Relaxed structures from a DFT study of an adlayer of CoCp on Co(0001)

They can include metastable forms and reference structures, such as a clean host or a free molecule. Learned potentials proposed many of the starting structures, and made any amorphous part.

A slab (C15Co103H15, net moment 167.8 μB), relaxed in rev-vdW-DF2 with the first 50 atoms held:
133
Lattice="12.3913 0 0 -6.1956 10.7311 0 0 0 25" pbc="T T F"
Co 0 1.431 6
Co 2.478 1.431 6
Co 4.956 1.431 6
Co 7.435 1.431 6
Co 9.913 1.431 6
Co -1.239 3.577 6
Co 1.239 3.577 6
Co 3.717 3.577 6
Co 6.196 3.577 6
Co 8.674 3.577 6
Co -2.478 5.723 6
Co 0 5.723 6
Co 2.478 5.723 6
Co 4.957 5.723 6
Co 7.435 5.723 6
Co -3.717 7.87 6
Co -1.239 7.87 6
Co 1.239 7.87 6
Co 3.717 7.87 6
Co 6.196 7.87 6
Co -4.957 10.016 6
Co -2.478 10.016 6
Co 0 10.016 6
Co 2.478 10.016 6
Co 4.957 10.016 6
Co 1.239 0.715 8.001
Co 3.717 0.715 8.001
Co 6.196 0.715 8.001
Co 8.674 0.715 8.001
Co 11.152 0.715 8.001
Co 0 2.862 8.001
Co 2.478 2.862 8.001
Co 4.957 2.862 8.001
Co 7.435 2.862 8.001
Co 9.913 2.862 8.001
Co -1.239 5.008 8.001
Co 1.239 5.008 8.001
Co 3.717 5.008 8.001
Co 6.196 5.008 8.001
Co 8.674 5.008 8.001
Co -2.478 7.154 8.001
Co 0 7.154 8.001
Co 2.478 7.154 8.001
Co 4.957 7.154 8.001
Co 7.435 7.154 8.001
Co -3.717 9.3 8.001
Co -1.239 9.3 8.001
Co 1.239 9.3 8.001
Co 3.717 9.3 8.001
Co 6.196 9.3 8.001
Co -0.005 1.425 10.022
Co 2.489 1.447 10.04
Co 4.959 1.422 10.023
Co 7.434 1.415 10.014
Co -1.246 3.577 10.032
Co 6.193 3.584 10.043
Co -2.467 5.717 10.028
Co 7.442 5.724 10.013
Co -3.718 7.862 10.024
Co -1.236 7.865 10.035
Co 1.238 7.87 10.037
Co 3.723 7.876 10.024
Co 6.205 7.861 10.016
Co -2.474 10.019 10.024
Co 0 10.011 10.041
Co 2.477 10.017 10.044
Co 4.953 10.03 10.018
Co 9.907 1.436 10.051
Co 1.253 3.571 10.052
Co 3.71 3.599 10.065
Co 8.672 3.583 10.073
Co 0.012 5.712 10.057
Co 2.485 5.714 10.07
Co 4.942 5.711 10.051
Co -4.95 10.019 10.074
Co -0.017 2.85 11.94
Co 3.707 0.675 11.98
Co 6.187 0.695 11.981
Co 8.673 0.712 11.99
Co 11.16 0.708 11.991
Co 1.233 0.761 12.015
Co 4.93 2.791 11.975
Co 7.421 2.776 11.984
Co 9.925 2.848 12.033
Co -1.247 5.006 11.98
Co 1.237 4.994 12.026
Co 6.236 5.089 11.98
Co 8.677 5.079 12.032
Co -2.46 7.154 11.965
Co 0 7.155 11.983
Co 2.472 7.204 11.954
Co 4.953 7.178 11.958
Co 7.439 7.2 11.987
Co -3.648 9.266 12.001
Co -1.221 9.287 11.978
Co 1.236 9.306 11.987
Co 3.704 9.313 11.969
Co 6.118 9.274 11.981
Co 2.517 2.837 12.067
Co 3.735 5.086 12.118
Co 6.043 3.713 13.741
Co -4.994 9.919 13.712
Co 8.47 3.666 13.829
C 2.461 4.481 13.811
H 1.396 4.825 13.935
C 2.844 3.102 14.13
C 3.546 5.352 14.232
H 2.115 2.339 14.414
H 3.407 6.409 14.462
C 4.141 3.164 14.798
H -1.391 2.704 14.856
C 4.537 4.53 14.907
H 6.548 7.583 15.143
C 10.044 3.118 15.166
H -1.967 5.335 15.158
C 9.74 4.507 15.328
H -3.225 8.28 15.286
C 6.937 8.586 15.305
H 8.771 1.285 15.425
H 4.529 2.338 15.396
C -4.074 8.953 15.372
H 5.068 9.829 15.405
C 6.154 9.774 15.437
C 8.87 2.367 15.473
C -4.007 10.369 15.547
C 0.854 0.145 15.587
H 3.102 0.223 15.618
H 5.236 4.94 15.645
H 0.565 1.185 15.723
C 8.38 4.617 15.74
C 7.836 3.291 15.826
H 7.855 5.543 15.959
H 6.852 3.02 16.208

A slab (C15Co103H15, net moment 167 μB), relaxed in rev-vdW-DF2 with the first 50 atoms held:
133
Lattice="12.3913 0 0 -6.1956 10.7311 0 0 0 25" pbc="T T F"
Co 0 1.431 6
Co 2.478 1.431 6
Co 4.956 1.431 6
Co 7.435 1.431 6
Co 9.913 1.431 6
Co -1.239 3.577 6
Co 1.239 3.577 6
Co 3.717 3.577 6
Co 6.196 3.577 6
Co 8.674 3.577 6
Co -2.478 5.723 6
Co 0 5.723 6
Co 2.478 5.723 6
Co 4.957 5.723 6
Co 7.435 5.723 6
Co -3.717 7.87 6
Co -1.239 7.87 6
Co 1.239 7.87 6
Co 3.717 7.87 6
Co 6.196 7.87 6
Co -4.957 10.016 6
Co -2.478 10.016 6
Co 0 10.016 6
Co 2.478 10.016 6
Co 4.957 10.016 6
Co 1.239 0.715 8.001
Co 3.717 0.715 8.001
Co 6.196 0.715 8.001
Co 8.674 0.715 8.001
Co 11.152 0.715 8.001
Co 0 2.862 8.001
Co 2.478 2.862 8.001
Co 4.957 2.862 8.001
Co 7.435 2.862 8.001
Co 9.913 2.862 8.001
Co -1.239 5.008 8.001
Co 1.239 5.008 8.001
Co 3.717 5.008 8.001
Co 6.196 5.008 8.001
Co 8.674 5.008 8.001
Co -2.478 7.154 8.001
Co 0 7.154 8.001
Co 2.478 7.154 8.001
Co 4.957 7.154 8.001
Co 7.435 7.154 8.001
Co -3.717 9.3 8.001
Co -1.239 9.3 8.001
Co 1.239 9.3 8.001
Co 3.717 9.3 8.001
Co 6.196 9.3 8.001
Co -0.003 1.44 10.028
Co 4.958 1.441 10.023
Co 7.443 1.423 10.022
Co 9.908 1.426 10.027
Co -1.236 3.584 10.035
Co 1.232 3.575 10.034
Co 3.725 3.574 10.026
Co 6.193 3.586 10.038
Co -2.468 5.722 10.027
Co 0.006 5.717 10.033
Co 2.474 5.716 10.028
Co 4.957 5.726 10.044
Co 7.428 5.719 10.034
Co -3.719 7.867 10.044
Co -1.24 7.877 10.027
Co 3.719 7.877 10.035
Co 6.196 7.869 10.04
Co -4.95 10.009 10.033
Co -2.484 10.009 10.039
Co -0.01 10.012 10.022
Co 2.489 10.014 10.037
Co 4.96 10.014 10.044
Co 2.479 1.43 10.084
Co 8.675 3.576 10.083
Co 1.24 7.869 10.083
Co 1.176 0.676 12.01
Co 3.782 0.673 12.008
Co 6.194 0.715 11.954
Co 8.677 0.747 11.995
Co 11.147 0.697 11.968
Co 7.362 2.824 12.005
Co 9.986 2.822 12.007
Co 0.026 2.852 11.991
Co 2.478 2.948 12.008
Co 4.929 2.851 11.993
Co -1.259 4.99 11.989
Co 1.233 5.034 11.988
Co 3.736 5.016 11.968
Co 6.203 5.002 12.003
Co 8.674 5.079 12.011
Co -0.072 7.11 12.008
Co 2.535 7.122 12.014
Co 4.971 7.15 11.981
Co -2.491 7.168 11.969
Co 7.431 7.169 11.982
Co -3.717 9.309 12
Co -1.215 9.283 11.995
Co 3.707 9.299 12.001
Co 6.182 9.287 11.982
Co 1.244 9.384 12.003
Co 2.482 1.45 13.707
Co 8.676 3.553 13.707
Co 1.207 7.888 13.708
C 2.272 0.251 15.444
H 4.516 0.347 15.417
C 3.561 0.867 15.438
H 0.209 1.137 15.439
H 9.19 1.296 15.405
C 3.372 2.284 15.443
H 6.702 2.369 15.429
C 8.95 2.357 15.436
C 7.637 2.924 15.443
H 4.156 3.037 15.416
H -1.415 3.324 15.416
C 9.895 3.428 15.438
H 1.502 3.526 15.44
C 9.166 4.659 15.446
H 6.958 5.067 15.436
H -2.798 5.658 15.432
H 0.118 5.863 15.429
H 2.808 6.233 15.429
C 0.635 6.819 15.447
C 2.051 7.014 15.445
C 0.011 8.105 15.447
H -1.06 8.293 15.425
C 2.301 8.421 15.444
H 3.28 8.893 15.417
C 1.041 9.095 15.443
H -4.124 9.914 15.417
H 0.894 10.173 15.426
C 1.286 1.286 15.451
C 1.967 2.543 15.452
C 7.772 4.346 15.453

A slab (C15Co103H15, net moment 168.5 μB), relaxed in rev-vdW-DF2 with the first 50 atoms held:
133
Lattice="12.3913 0 0 -6.1956 10.7311 0 0 0 25" pbc="T T F"
Co 0 1.431 6
Co 2.478 1.431 6
Co 4.956 1.431 6
Co 7.435 1.431 6
Co 9.913 1.431 6
Co -1.239 3.577 6
Co 1.239 3.577 6
Co 3.717 3.577 6
Co 6.196 3.577 6
Co 8.674 3.577 6
Co -2.478 5.723 6
Co 0 5.723 6
Co 2.478 5.723 6
Co 4.957 5.723 6
Co 7.435 5.723 6
Co -3.717 7.87 6
Co -1.239 7.87 6
Co 1.239 7.87 6
Co 3.717 7.87 6
Co 6.196 7.87 6
Co -4.957 10.016 6
Co -2.478 10.016 6
Co 0 10.016 6
Co 2.478 10.016 6
Co 4.957 10.016 6
Co 1.239 0.715 8.001
Co 3.717 0.715 8.001
Co 6.196 0.715 8.001
Co 8.674 0.715 8.001
Co 11.152 0.715 8.001
Co 0 2.862 8.001
Co 2.478 2.862 8.001
Co 4.957 2.862 8.001
Co 7.435 2.862 8.001
Co 9.913 2.862 8.001
Co -1.239 5.008 8.001
Co 1.239 5.008 8.001
Co 3.717 5.008 8.001
Co 6.196 5.008 8.001
Co 8.674 5.008 8.001
Co -2.478 7.154 8.001
Co 0 7.154 8.001
Co 2.478 7.154 8.001
Co 4.957 7.154 8.001
Co 7.435 7.154 8.001
Co -3.717 9.3 8.001
Co -1.239 9.3 8.001
Co 1.239 9.3 8.001
Co 3.717 9.3 8.001
Co 6.196 9.3 8.001
Co -0.002 1.429 10.028
Co 4.962 1.42 10.013
Co 7.432 1.413 10.011
Co 9.907 1.434 10.042
Co 2.484 1.454 10.047
Co -1.246 3.577 10.03
Co 6.193 3.584 10.038
Co -2.471 5.724 10.035
Co 0.011 5.708 10.038
Co 7.442 5.723 10.011
Co -3.71 7.865 10.04
Co 3.72 7.871 10.033
Co 6.2 7.869 10.037
Co -4.954 10.016 10.038
Co -2.488 10.016 10.012
Co 2.488 10.018 10.023
Co 4.96 10.016 10.038
Co 1.254 3.573 10.057
Co 3.708 3.6 10.065
Co 8.671 3.582 10.07
Co 2.486 5.718 10.071
Co 4.944 5.714 10.055
Co -1.23 7.864 10.056
Co 1.233 7.871 10.05
Co -0.001 10.004 10.052
Co -0.018 2.84 11.946
Co 1.232 0.714 11.967
Co 3.703 0.691 11.955
Co 6.19 0.688 11.989
Co 8.681 0.72 11.982
Co 11.152 0.712 11.975
Co 4.934 2.789 11.965
Co 7.418 2.772 11.979
Co 9.923 2.844 12.03
Co -1.253 4.995 11.971
Co 1.234 4.981 12.016
Co 6.232 5.079 11.982
Co 8.674 5.064 12.034
Co -0.001 7.101 12.026
Co -2.468 7.163 12.001
Co 2.465 7.205 11.971
Co 4.966 7.191 11.971
Co 7.442 7.181 11.974
Co -3.734 9.302 11.977
Co -1.3 9.319 12.001
Co 1.286 9.329 12.008
Co 3.735 9.318 11.973
Co 6.198 9.31 11.989
Co 2.515 2.831 12.089
Co 3.735 5.087 12.11
Co 6.034 3.686 13.741
Co 8.473 3.619 13.832
C 2.435 4.435 13.812
Co -0.017 8.615 13.753
H 1.369 4.77 13.939
C 2.835 3.067 14.157
C 3.515 5.329 14.205
H 3.358 6.385 14.434
H 2.116 2.309 14.481
C 4.14 3.16 14.812
H -1.444 2.522 14.897
C 4.522 4.532 14.885
H -1.779 5.206 14.946
H 6.488 0.428 15.065
C 10.039 3.047 15.181
C -2.53 4.467 15.217
H -2.087 9.892 15.325
C 0.151 10.102 15.286
H 4.532 2.353 15.436
C 1.189 9.132 15.445
H 2.258 9.324 15.386
C -1.105 9.434 15.412
C 8.815 2.439 15.582
C 8.528 4.739 15.641
H 5.229 4.971 15.597
H 8.629 1.371 15.655
C 0.572 7.863 15.671
C -0.843 8.052 15.651
H 8.084 5.725 15.761
H 1.089 6.919 15.832
H -1.595 7.28 15.789
C 7.873 3.481 15.865
H 6.883 3.337 16.294

A slab (C15Co103H15, net moment 168.1 μB), relaxed in rev-vdW-DF2 with the first 50 atoms held:
133
Lattice="12.3913 0 0 -6.1956 10.7311 0 0 0 25" pbc="T T F"
Co 0 1.431 6
Co 2.478 1.431 6
Co 4.956 1.431 6
Co 7.435 1.431 6
Co 9.913 1.431 6
Co -1.239 3.577 6
Co 1.239 3.577 6
Co 3.717 3.577 6
Co 6.196 3.577 6
Co 8.674 3.577 6
Co -2.478 5.723 6
Co 0 5.723 6
Co 2.478 5.723 6
Co 4.957 5.723 6
Co 7.435 5.723 6
Co -3.717 7.87 6
Co -1.239 7.87 6
Co 1.239 7.87 6
Co 3.717 7.87 6
Co 6.196 7.87 6
Co -4.957 10.016 6
Co -2.478 10.016 6
Co 0 10.016 6
Co 2.478 10.016 6
Co 4.957 10.016 6
Co 1.239 0.715 8.001
Co 3.717 0.715 8.001
Co 6.196 0.715 8.001
Co 8.674 0.715 8.001
Co 11.152 0.715 8.001
Co 0 2.862 8.001
Co 2.478 2.862 8.001
Co 4.957 2.862 8.001
Co 7.435 2.862 8.001
Co 9.913 2.862 8.001
Co -1.239 5.008 8.001
Co 1.239 5.008 8.001
Co 3.717 5.008 8.001
Co 6.196 5.008 8.001
Co 8.674 5.008 8.001
Co -2.478 7.154 8.001
Co 0 7.154 8.001
Co 2.478 7.154 8.001
Co 4.957 7.154 8.001
Co 7.435 7.154 8.001
Co -3.717 9.3 8.001
Co -1.239 9.3 8.001
Co 1.239 9.3 8.001
Co 3.717 9.3 8.001
Co 6.196 9.3 8.001
Co -0.007 1.426 10.022
Co 2.479 1.441 10.036
Co 4.957 1.444 10.049
Co 7.437 1.411 10.021
Co 9.896 1.424 10.044
Co -1.228 3.582 10.009
Co 1.255 3.575 10.041
Co 6.158 3.594 10.001
Co 8.697 3.591 10.016
Co 0.014 5.712 10.026
Co 4.947 5.725 10.049
Co -3.711 7.86 10.046
Co 3.713 7.879 10.035
Co 6.202 7.864 10.038
Co -4.956 10.008 10.035
Co -2.482 10.019 10.022
Co -0.005 10.002 10.034
Co 2.48 10.035 10.04
Co 4.957 10.012 10.041
Co 3.707 3.584 10.088
Co -2.476 5.723 10.053
Co 2.491 5.726 10.05
Co 7.442 5.713 10.055
Co -1.234 7.865 10.056
Co 1.238 7.878 10.055
Co -0.004 2.843 11.944
Co 7.398 2.898 11.857
Co 1.208 0.683 11.954
Co 3.691 0.695 11.963
Co 6.17 0.665 12.022
Co 11.141 0.708 11.974
Co 9.98 2.852 11.977
Co -1.231 4.992 11.966
Co 1.266 4.984 11.979
Co 6.201 5.042 11.977
Co -2.474 7.148 12.007
Co 0.001 7.089 12.001
Co 2.471 7.194 11.986
Co 4.958 7.197 11.963
Co 7.445 7.154 11.985
Co -3.733 9.289 11.976
Co -1.288 9.311 12.014
Co 1.282 9.347 12.023
Co 3.713 9.332 11.981
Co 6.191 9.294 11.989
Co 8.655 0.783 12.089
Co 2.443 2.805 12.077
Co 4.963 2.845 12.083
Co 8.687 5.001 12.06
Co 3.74 5.057 12.083
Co 6.49 2.121 13.784
Co 8.626 3.1 13.819
Co 0.014 8.538 13.757
C 3.14 2.492 14.015
C 2.187 3.575 14.015
C 4.342 4.535 14.021
C 2.933 4.845 14.018
C 4.515 3.057 14.066
H 2.915 1.504 14.424
H 1.183 3.487 14.435
H 5.098 5.21 14.431
H 2.517 5.765 14.43
H 5.116 2.675 14.953
H -1.143 3.122 15.056
H -2.643 5.377 15.216
C 10.187 3.171 15.285
C 9.395 4.36 15.369
H -2.253 7.836 15.404
H 9.648 1.01 15.517
C 9.343 2.054 15.528
H -0.097 6.188 15.458
C -0.074 7.275 15.488
C -1.212 8.14 15.471
C -0.745 9.487 15.527
H -1.372 10.375 15.517
H 2.127 7.747 15.571
C 1.096 8.092 15.553
C 0.683 9.457 15.573
H 1.348 10.316 15.6
C 8.059 3.983 15.686
C 8.011 2.547 15.771
H 7.224 4.663 15.838
H 7.181 1.953 16.163

A slab (C20Co104H20, net moment 168.9 μB), relaxed in rev-vdW-DF2 with the first 50 atoms held:
144
Lattice="12.3913 0 0 -6.1956 10.7311 0 0 0 25" pbc="T T F"
Co 0 1.431 6
Co 2.478 1.431 6
Co 4.956 1.431 6
Co 7.435 1.431 6
Co 9.913 1.431 6
Co -1.239 3.577 6
Co 1.239 3.577 6
Co 3.717 3.577 6
Co 6.196 3.577 6
Co 8.674 3.577 6
Co -2.478 5.723 6
Co 0 5.723 6
Co 2.478 5.723 6
Co 4.957 5.723 6
Co 7.435 5.723 6
Co -3.717 7.87 6
Co -1.239 7.87 6
Co 1.239 7.87 6
Co 3.717 7.87 6
Co 6.196 7.87 6
Co -4.957 10.016 6
Co -2.478 10.016 6
Co 0 10.016 6
Co 2.478 10.016 6
Co 4.957 10.016 6
Co 1.239 0.715 8.001
Co 3.717 0.715 8.001
Co 6.196 0.715 8.001
Co 8.674 0.715 8.001
Co 11.152 0.715 8.001
Co 0 2.862 8.001
Co 2.478 2.862 8.001
Co 4.957 2.862 8.001
Co 7.435 2.862 8.001
Co 9.913 2.862 8.001
Co -1.239 5.008 8.001
Co 1.239 5.008 8.001
Co 3.717 5.008 8.001
Co 6.196 5.008 8.001
Co 8.674 5.008 8.001
Co -2.478 7.154 8.001
Co 0 7.154 8.001
Co 2.478 7.154 8.001
Co 4.957 7.154 8.001
Co 7.435 7.154 8.001
Co -3.717 9.3 8.001
Co -1.239 9.3 8.001
Co 1.239 9.3 8.001
Co 3.717 9.3 8.001
Co 6.196 9.3 8.001
Co -0.002 1.422 10.012
Co 2.498 1.435 10.027
Co 7.437 1.412 10.007
Co 9.915 1.419 10.014
Co -1.231 3.58 10.014
Co 1.265 3.569 10.035
Co -2.471 5.71 10.039
Co 0.007 5.693 10.03
Co 4.92 5.725 10.002
Co 7.439 5.717 10.016
Co -3.727 7.863 10.024
Co -1.249 7.874 10.034
Co 3.7 7.877 10.03
Co 6.195 7.859 10.016
Co -2.468 10.018 10.038
Co -0.022 10.013 10.024
Co 2.491 10.015 10.002
Co 4.961 10.017 10.025
Co 4.958 1.461 10.076
Co 3.749 3.599 10.105
Co 6.192 3.569 10.069
Co 8.677 3.579 10.066
Co 2.475 5.726 10.067
Co 1.224 7.867 10.07
Co -4.947 10.012 10.078
Co 0.016 2.852 11.931
Co 6.156 5.129 11.918
Co 4.919 7.191 11.948
Co 3.724 0.656 11.979
Co 6.195 0.715 11.959
Co 8.705 0.729 11.969
Co 11.185 0.697 11.983
Co 1.249 0.769 11.995
Co 2.53 2.833 11.991
Co 7.477 2.764 11.997
Co 9.984 2.803 11.971
Co -1.303 4.957 12.013
Co 1.222 4.993 11.995
Co -0.092 7.045 11.991
Co -2.497 7.132 11.96
Co 2.43 7.219 12.039
Co 7.425 7.194 11.981
Co -3.642 9.262 12.022
Co -1.189 9.259 12.039
Co 3.703 9.316 11.965
Co 6.134 9.267 12
Co 1.263 9.418 11.957
Co 3.692 5.112 12.091
Co 8.628 5.06 12.057
Co 4.96 2.826 12.216
Co 6.603 3.995 13.723
Co 0.782 8.138 13.712
Co -4.984 10.009 13.724
Co 8.943 3.612 13.841
C 2.827 4.371 13.832
C 3.424 3.017 13.94
H 1.758 4.555 14.059
H 2.826 2.15 14.248
C 3.848 5.321 14.231
H 3.622 6.347 14.521
C 4.755 3.179 14.552
H -1.131 2.193 14.837
C 4.974 4.586 14.792
H -1.098 4.892 14.896
H 5.191 2.368 15.139
H -1.217 9.655 15.07
H 1.309 10.599 15.065
C 10.441 2.832 15.157
C -1.936 4.261 15.187
H 6.253 7.834 15.222
C -0.319 9.071 15.255
C 1.02 9.57 15.258
H -3.46 8.206 15.391
C 6.759 8.787 15.359
C -4.219 8.982 15.444
C 6.13 10.066 15.45
H 5.06 10.257 15.398
C -0.266 7.664 15.499
C 1.9 8.47 15.497
C 0.958 0.321 15.593
C 9.158 2.393 15.59
C 9.177 4.708 15.642
H 5.557 5.001 15.625
H -1.122 6.998 15.56
C 1.104 7.292 15.646
H 2.986 8.522 15.55
C -3.979 10.382 15.591
H 3.189 0.127 15.69
H 0.808 1.392 15.705
H 8.837 1.36 15.685
H 8.868 5.741 15.781
H 1.478 6.291 15.847
C 8.369 3.549 15.888
H 7.377 3.54 16.336

A slab (C20Co104H20, net moment 169.9 μB), relaxed in rev-vdW-DF2 with the first 50 atoms held:
144
Lattice="12.3913 0 0 -6.1956 10.7311 0 0 0 25" pbc="T T F"
Co 0 1.431 6
Co 2.478 1.431 6
Co 4.956 1.431 6
Co 7.435 1.431 6
Co 9.913 1.431 6
Co -1.239 3.577 6
Co 1.239 3.577 6
Co 3.717 3.577 6
Co 6.196 3.577 6
Co 8.674 3.577 6
Co -2.478 5.723 6
Co 0 5.723 6
Co 2.478 5.723 6
Co 4.957 5.723 6
Co 7.435 5.723 6
Co -3.717 7.87 6
Co -1.239 7.87 6
Co 1.239 7.87 6
Co 3.717 7.87 6
Co 6.196 7.87 6
Co -4.957 10.016 6
Co -2.478 10.016 6
Co 0 10.016 6
Co 2.478 10.016 6
Co 4.957 10.016 6
Co 1.239 0.715 8.001
Co 3.717 0.715 8.001
Co 6.196 0.715 8.001
Co 8.674 0.715 8.001
Co 11.152 0.715 8.001
Co 0 2.862 8.001
Co 2.478 2.862 8.001
Co 4.957 2.862 8.001
Co 7.435 2.862 8.001
Co 9.913 2.862 8.001
Co -1.239 5.008 8.001
Co 1.239 5.008 8.001
Co 3.717 5.008 8.001
Co 6.196 5.008 8.001
Co 8.674 5.008 8.001
Co -2.478 7.154 8.001
Co 0 7.154 8.001
Co 2.478 7.154 8.001
Co 4.957 7.154 8.001
Co 7.435 7.154 8.001
Co -3.717 9.3 8.001
Co -1.239 9.3 8.001
Co 1.239 9.3 8.001
Co 3.717 9.3 8.001
Co 6.196 9.3 8.001
Co -0.005 1.422 10.021
Co 2.491 1.436 10.028
Co 7.438 1.414 10.002
Co 9.916 1.42 10.01
Co -1.229 3.584 10.018
Co 1.262 3.565 10.037
Co -2.476 5.714 10.04
Co -0.006 5.71 10.022
Co 4.924 5.717 10.027
Co 7.434 5.72 10.016
Co -3.728 7.866 10.024
Co -1.248 7.878 10.034
Co 3.704 7.872 10.03
Co 6.195 7.858 10.015
Co -2.471 10.02 10.031
Co -0.02 10.013 10.021
Co 2.488 10.011 10.003
Co 4.956 10.018 10.026
Co 4.96 1.458 10.066
Co 3.743 3.588 10.101
Co 6.192 3.571 10.082
Co 8.681 3.583 10.063
Co 2.483 5.721 10.063
Co 1.227 7.862 10.079
Co -4.952 10.016 10.08
Co 6.203 0.72 11.948
Co 0.013 2.861 11.944
Co 1.18 5.018 11.948
Co 3.728 0.667 11.961
Co 8.708 0.72 11.957
Co 11.185 0.691 11.989
Co 1.251 0.769 12.007
Co 7.502 2.778 11.997
Co 9.988 2.797 11.968
Co 2.491 2.851 12.011
Co -1.307 4.968 12.018
Co 6.19 5.117 11.954
Co -2.494 7.141 11.961
Co -0.086 7.074 12.018
Co 2.457 7.175 12.045
Co 4.923 7.168 11.952
Co 7.423 7.202 11.983
Co -3.642 9.272 12.012
Co -1.193 9.271 12.024
Co 3.699 9.299 11.968
Co 6.121 9.257 11.996
Co 1.255 9.403 11.961
Co 3.697 5.045 12.094
Co 8.626 5.074 12.056
Co 4.988 2.861 12.166
Co 0.941 8.094 13.736
Co -5 9.986 13.715
C 3.497 3.429 13.814
Co 9.038 3.682 13.85
Co 6.69 3.93 13.782
H 2.549 2.802 13.86
C 3.435 4.81 14.287
H 2.537 5.428 14.268
C 4.71 2.842 14.417
H 4.831 1.772 14.58
H -0.57 3.594 14.745
H 2.343 10.288 14.999
C -1.595 3.589 15.109
C 4.533 5.044 15.14
H 10.296 1.403 15.175
H 6.772 7.62 15.221
C 1.751 9.406 15.234
H -0.346 10.209 15.245
C 9.991 2.433 15.342
C 5.292 3.85 15.277
H -2.046 5.775 15.325
H -3.074 8.53 15.276
C -2.374 4.744 15.421
H 3.295 7.785 15.395
C 2.25 8.082 15.434
C 7.076 8.656 15.352
C -3.969 9.136 15.377
C 0.33 9.366 15.363
H 5.117 9.745 15.484
C 6.204 9.78 15.48
C -4.012 10.557 15.523
C 0.814 0.225 15.585
H 3.042 0.491 15.572
C -0.049 8.02 15.647
H 0.451 1.243 15.697
H 4.73 5.972 15.675
C 1.135 7.227 15.694
C 8.717 2.868 15.812
H -1.061 7.666 15.817
C 8.731 4.303 15.86
H 1.176 6.16 15.904
H 7.899 2.216 16.111
H 5.967 3.642 16.11
H 7.938 4.95 16.228

A slab (C20Co104H20, net moment 169 μB), relaxed in rev-vdW-DF2 with the first 50 atoms held:
144
Lattice="12.3913 0 0 -6.1956 10.7311 0 0 0 25" pbc="T T F"
Co 0 1.431 6
Co 2.478 1.431 6
Co 4.956 1.431 6
Co 7.435 1.431 6
Co 9.913 1.431 6
Co -1.239 3.577 6
Co 1.239 3.577 6
Co 3.717 3.577 6
Co 6.196 3.577 6
Co 8.674 3.577 6
Co -2.478 5.723 6
Co 0 5.723 6
Co 2.478 5.723 6
Co 4.957 5.723 6
Co 7.435 5.723 6
Co -3.717 7.87 6
Co -1.239 7.87 6
Co 1.239 7.87 6
Co 3.717 7.87 6
Co 6.196 7.87 6
Co -4.957 10.016 6
Co -2.478 10.016 6
Co 0 10.016 6
Co 2.478 10.016 6
Co 4.957 10.016 6
Co 1.239 0.715 8.001
Co 3.717 0.715 8.001
Co 6.196 0.715 8.001
Co 8.674 0.715 8.001
Co 11.152 0.715 8.001
Co 0 2.862 8.001
Co 2.478 2.862 8.001
Co 4.957 2.862 8.001
Co 7.435 2.862 8.001
Co 9.913 2.862 8.001
Co -1.239 5.008 8.001
Co 1.239 5.008 8.001
Co 3.717 5.008 8.001
Co 6.196 5.008 8.001
Co 8.674 5.008 8.001
Co -2.478 7.154 8.001
Co 0 7.154 8.001
Co 2.478 7.154 8.001
Co 4.957 7.154 8.001
Co 7.435 7.154 8.001
Co -3.717 9.3 8.001
Co -1.239 9.3 8.001
Co 1.239 9.3 8.001
Co 3.717 9.3 8.001
Co 6.196 9.3 8.001
Co -0.001 1.422 10.013
Co 2.499 1.435 10.027
Co 7.439 1.413 10.007
Co 9.916 1.418 10.012
Co -1.229 3.581 10.017
Co 1.267 3.569 10.036
Co -2.469 5.71 10.039
Co 0.007 5.695 10.033
Co 4.921 5.724 10.002
Co 7.439 5.717 10.014
Co -3.725 7.863 10.022
Co -1.247 7.874 10.033
Co 3.703 7.877 10.028
Co 6.196 7.86 10.016
Co -2.466 10.019 10.037
Co -0.02 10.013 10.023
Co 2.491 10.013 10.003
Co 4.962 10.017 10.026
Co 4.961 1.461 10.077
Co 3.752 3.598 10.106
Co 6.194 3.568 10.072
Co 8.68 3.579 10.065
Co 2.477 5.725 10.065
Co 1.226 7.865 10.072
Co -4.947 10.013 10.078
Co 0.02 2.853 11.933
Co 6.158 5.129 11.917
Co 4.923 7.19 11.948
Co 3.727 0.658 11.979
Co 6.2 0.714 11.958
Co 8.709 0.724 11.965
Co 11.187 0.696 11.985
Co 1.251 0.769 11.996
Co 2.534 2.835 11.991
Co 7.49 2.763 12
Co 9.988 2.799 11.97
Co -1.304 4.957 12.02
Co 1.222 4.995 11.993
Co 8.629 5.066 12.05
Co -0.089 7.05 11.998
Co -2.494 7.133 11.959
Co 2.439 7.212 12.038
Co 7.427 7.196 11.98
Co -3.637 9.262 12.016
Co -1.187 9.259 12.034
Co 3.705 9.312 11.966
Co 6.136 9.268 12.004
Co 1.262 9.413 11.958
Co 3.696 5.106 12.093
Co 4.971 2.825 12.22
Co 6.64 4.004 13.72
Co 0.845 8.11 13.717
Co -4.969 10.005 13.722
Co 8.988 3.654 13.841
C 2.855 4.348 13.84
C 3.46 2.996 13.94
H 1.789 4.526 14.073
H 2.868 2.125 14.246
C 3.875 5.3 14.232
C 4.793 3.163 14.546
H 3.646 6.324 14.525
H -1.063 2.273 14.842
C 5.007 4.572 14.788
H -1.069 4.976 14.879
H 1.526 10.556 15.037
H 5.239 2.352 15.126
H -1.04 9.735 15.128
C 10.501 2.904 15.159
C -1.896 4.334 15.177
H 6.359 7.793 15.23
C 1.193 9.543 15.249
H -3.357 8.22 15.319
C -0.167 9.109 15.291
C 6.849 8.755 15.362
C -4.131 8.978 15.407
C -0.174 7.704 15.546
C 2.027 8.405 15.474
H 3.114 8.409 15.498
C 6.197 10.02 15.484
H 5.123 10.19 15.467
H 3.247 0.144 15.632
C 1.009 0.294 15.606
C 9.226 2.451 15.599
C 9.211 4.766 15.632
H 5.584 4.986 15.626
H -1.058 7.08 15.643
C -3.915 10.381 15.56
H 0.84 1.361 15.733
H 8.919 1.414 15.705
C 1.181 7.269 15.658
H 8.887 5.796 15.763
C 8.421 3.598 15.889
H 1.511 6.252 15.858
H 7.43 3.577 16.34
